Relaxed surfaces of LiCoO2 (R-3m)

Miller indices refer to the conventional cell with roughly a = 2.8 Å, c = 14.1 Å. A slab's termination, or an adsorbate's site, needn't be the most stable one. Unless it was free, the lattice is the bulk crystal's, which may come from another functional.

A (10-14) slab (7 Co, 7 Li and 14 O atoms), relaxed in r2SCAN:
28
Lattice="2.8089 0 0 0 5.6682 0 0 0 26.1959" pbc="T T F"
Li 1.404 1.546 7.089
O 0 3.05 7.061
Co 1.404 4.285 7.166
O 0 5.609 7.191
O 1.404 4.433 9.003
Co 0 0.048 9.098
Li 0 2.845 9.067
O 1.404 1.34 9.194
O 0 0.14 11.024
Co 1.404 1.44 11.101
Li 1.404 4.276 11.126
O 0 2.74 11.183
O 1.404 1.537 13.015
Li 0 0 13.098
Co 0 2.834 13.098
O 1.404 4.132 13.181
O 0 2.928 15.013
Li 1.404 1.392 15.07
Co 1.404 4.228 15.095
O 0 5.528 15.172
O 1.404 4.329 17.002
Li 0 2.823 17.129
Co 0 5.62 17.098
O 1.404 1.235 17.193
O 0 0.059 19.005
Co 1.404 1.384 19.03
O 0 2.618 19.135
Li 1.404 4.122 19.107

A (10-17) slab (14 Co, 14 Li and 28 O atoms), relaxed in r2SCAN:
56
Lattice="5.6179 0 0 -1.4045 7.3366 0 0 0 24.8491" pbc="T T F"
Li 4.215 6.974 7.182
O -0.021 5.783 7.543
O 2.832 5.783 7.545
Co 4.215 4.524 7.907
Co 1.405 4.557 7.877
O 0.014 3.315 8.122
O 2.797 3.324 8.133
Li 1.434 1.995 8.615
Li 4.179 1.988 8.616
O 0 0.419 9.016
O 2.81 0.423 9.081
Co 0.011 6.484 9.323
Co 2.8 6.483 9.324
O 1.404 5.221 9.6
O 4.216 5.218 9.612
Li 0.003 3.726 10.109
Li 2.807 3.738 10.121
O 1.405 2.304 10.617
O 4.214 2.305 10.615
Co 0 1.034 10.867
Co 2.809 1.03 10.877
O -0.002 7.1 11.148
O 2.812 7.099 11.148
Li 1.404 5.652 11.68
Li 4.214 5.65 11.674
O 2.808 4.19 12.144
O 0.001 4.198 12.163
Co 1.405 2.918 12.426
Co 4.213 2.919 12.424
O -0.001 1.639 12.686
O 2.81 1.648 12.705
Li 1.404 0.187 13.175
Li 4.213 0.185 13.169
O 1.402 6.075 13.701
O 4.216 6.074 13.702
Co 0 4.803 13.982
Co 2.809 4.807 13.972
O 1.404 3.533 14.234
O 4.213 3.533 14.232
Li -0.003 2.111 14.74
Li 2.811 2.099 14.728
O 1.402 0.619 15.237
O 4.214 0.616 15.249
Co 1.414 6.691 15.525
Co 4.203 6.69 15.526
O 0 5.419 15.833
O 2.808 5.414 15.768
Li 1.439 3.85 16.233
Li 4.184 3.842 16.234
O -0.014 2.522 16.727
O 2.821 2.513 16.716
Co 1.403 1.314 16.942
Co 4.213 1.281 16.972
O 0.021 0.055 17.306
O 2.786 0.054 17.304
Li -0.002 6.201 17.667

A (0001) slab (6 Co, 6 Li and 12 O atoms), relaxed in r2SCAN:
24
Lattice="2.8089 0 0 0 4.8652 0 0 0 28.0055" pbc="T T F"
Li 0 0.024 7.429
O 1.404 4.081 8.313
O 0 1.607 8.363
Co 0 3.234 9.332
Co 1.404 0.824 9.37
O 1.404 2.449 10.361
O 0 4.853 10.378
Li 0 1.616 11.685
Li 1.404 4.059 11.671
O 1.404 0.811 12.985
O 0 3.243 12.986
Co 0 0 14.003
Co 1.404 2.433 14.003
O 0 1.622 15.019
O 1.404 4.054 15.021
Li 1.404 0.806 16.335
Li 0 3.249 16.32
O 0 0.012 17.627
O 1.404 2.416 17.644
Co 1.404 4.041 18.636
Co 0 1.631 18.674
O 0 3.258 19.642
O 1.404 0.784 19.692
Li 0 4.841 20.577

A (1 0 -1 10) slab (9 Co, 9 Li and 18 O atoms), relaxed in r2SCAN:
36
Lattice="2.8089 0 0 0 9.3466 0 0 0 24.6969" pbc="T T F"
O 0 1.555 7.11
Co 1.404 0.418 7.598
Li 0 4.83 7.729
O 0 8.561 8.026
O 1.404 3.761 8.242
Co 0 2.522 8.706
Li 1.404 7.443 8.75
O 1.404 1.338 9.205
O 0 5.877 9.393
Co 1.404 4.665 9.928
Li 0 9.331 9.91
O 0 3.472 10.427
O 1.404 8.003 10.662
Co 0 6.789 11.117
Li 1.404 2.13 11.161
O 1.404 5.586 11.599
O 0 0.765 11.888
Li 0 4.221 12.348
Co 1.404 8.894 12.348
O 0 7.676 12.809
O 1.404 2.856 13.098
Li 1.404 6.312 13.536
Co 0 1.653 13.58
O 1.404 0.439 14.035
O 0 4.97 14.269
Co 1.404 3.777 14.769
Li 0 8.457 14.786
O 0 2.565 15.304
O 1.404 7.104 15.492
Li 1.404 0.998 15.947
Co 0 5.92 15.991
O 1.404 4.68 16.455
O 0 9.227 16.67
Li 0 3.611 16.967
Co 1.404 8.024 17.099
O 0 6.887 17.587
